Relaxed surfaces of Ir2InP (Pmmn)

Miller indices refer to the conventional cell with roughly a = 3.5 Å, b = 5.7 Å, c = 6.6 Å. A slab's termination, or an adsorbate's site, needn't be the most stable one. Unless it was free, the lattice is the bulk crystal's, which may come from another functional.

A (101) slab (8 In, 16 Ir and 8 P atoms), relaxed in r2SCAN:
32
Lattice="5.5848 0 0 0 7.4943 0 0 0 26.1096" pbc="T T F"
P 4.189 4.72 7.222
In 4.189 1.059 7.652
Ir 2.795 6.253 8.238
Ir 5.582 6.253 8.238
Ir 2.821 3.36 8.546
Ir 5.556 3.36 8.546
In 1.396 1.03 9.049
P 1.396 4.948 9.466
P 4.189 2.972 10.343
In 4.189 6.842 10.55
Ir 0.022 4.562 11.345
Ir 2.771 4.562 11.345
Ir 2.807 1.579 11.611
Ir 5.57 1.579 11.611
In 1.396 6.772 12.409
P 1.396 3.183 12.639
P 4.189 1.235 13.47
In 4.189 5.14 13.701
Ir 0.015 2.84 14.498
Ir 2.778 2.84 14.498
Ir 2.814 7.35 14.764
Ir 5.563 7.35 14.764
In 1.396 5.071 15.559
P 1.396 1.447 15.767
P 4.189 6.965 16.643
In 4.189 3.389 17.06
Ir 0.029 1.058 17.564
Ir 2.764 1.058 17.564
Ir 0.003 5.66 17.872
Ir 2.79 5.66 17.872
In 1.396 3.359 18.457
P 1.396 7.193 18.888

A (102) slab (10 In, 20 Ir and 10 P atoms), relaxed in r2SCAN:
40
Lattice="5.5848 0 0 0 9.7864 0 0 0 26.2819" pbc="T T F"
P 4.189 3.262 7.233
In 1.396 9.132 8.018
Ir 2.804 1.643 8.096
Ir 5.573 1.643 8.096
Ir 0.013 4.448 8.64
Ir 2.779 4.448 8.64
In 4.189 6.769 8.803
P 1.396 2.818 9.452
P 4.189 0.56 9.553
In 1.396 6.185 10.31
Ir 2.815 8.61 10.402
Ir 5.562 8.61 10.402
In 4.189 4.203 11.019
Ir 0.015 1.77 11.056
Ir 2.777 1.77 11.056
P 1.396 0.063 11.83
P 4.189 7.684 12.062
In 1.396 3.483 12.82
Ir 2.81 5.946 12.796
Ir 5.567 5.946 12.796
In 4.189 1.592 13.462
Ir 0.017 8.915 13.486
Ir 2.775 8.915 13.486
P 1.396 7.177 14.22
P 4.189 5.012 14.452
Ir 2.808 3.305 15.226
Ir 5.569 3.305 15.226
In 1.396 0.872 15.263
Ir 0.022 6.252 15.88
Ir 2.77 6.252 15.88
In 4.189 8.677 15.972
P 1.396 4.515 16.729
P 4.189 2.257 16.829
In 1.396 8.092 17.479
Ir 2.806 0.627 17.642
Ir 5.572 0.627 17.642
Ir 0.011 3.432 18.185
Ir 2.781 3.432 18.185
In 4.189 5.73 18.264
P 1.396 1.813 19.049

A (100) slab (6 In, 12 Ir and 6 P atoms), relaxed in r2SCAN:
24
Lattice="5.5848 0 0 0 6.5545 0 0 0 23.424" pbc="T T F"
P 4.189 6.081 7.134
In 1.396 3.628 7.335
Ir 0.05 1.265 7.357
Ir 2.743 1.265 7.357
P 1.396 0.694 9.039
In 4.189 2.895 8.962
Ir 2.801 5.363 8.954
Ir 5.577 5.363 8.954
In 1.396 3.694 10.792
P 4.189 5.882 10.768
Ir 0.018 1.222 10.852
Ir 2.774 1.222 10.852
In 4.189 2.86 12.632
Ir 2.811 5.332 12.572
Ir 5.567 5.332 12.572
P 1.396 0.673 12.656
P 4.189 5.86 14.385
Ir 0.008 1.192 14.47
Ir 2.784 1.192 14.47
In 1.396 3.659 14.462
In 4.189 2.926 16.089
Ir 2.842 5.289 16.067
Ir 5.535 5.289 16.067
P 1.396 0.474 16.29
